Relaxed surfaces of SrNd2Co4Ca (P3m1)

Miller indices refer to the conventional cell with roughly a = 4.0 Å, c = 15.1 Å. A slab's termination, or an adsorbate's site, needn't be the most stable one. Unless it was free, the lattice is the bulk crystal's, which may come from another functional.

A (0001) slab (1 Ca, 4 Co, 2 Nd and 1 Sr atoms, net moment 0.1 μB), relaxed in r2SCAN with the first 2 atoms held:
8
Lattice="3.9817 0 0 -1.9908 3.4482 0 0 0 26.9127" pbc="T T F"
Nd 0 0 11.838
Nd 0 2.299 15.281
Sr 0 0 7.799
Co 1.991 1.149 9.935
Co 0 2.299 9.959
Co 0 0 17.18
Co 1.991 1.149 17.203
Ca 0 2.299 19.106

A (0001) slab (1 Ca, 4 Co, 2 Nd and 1 Sr atoms), relaxed in r2SCAN with the first 2 atoms held:
8
Lattice="3.9817 0 0 -1.9908 3.4482 0 0 0 27.2399" pbc="T T F"
Ca 0 2.299 11.632
Sr 0 0 15.402
Nd 0 2.299 7.807
Co 0 0 9.607
Co 1.991 1.149 9.607
Co 1.991 1.149 17.642
Co 0 2.299 17.642
Nd 0 0 19.437
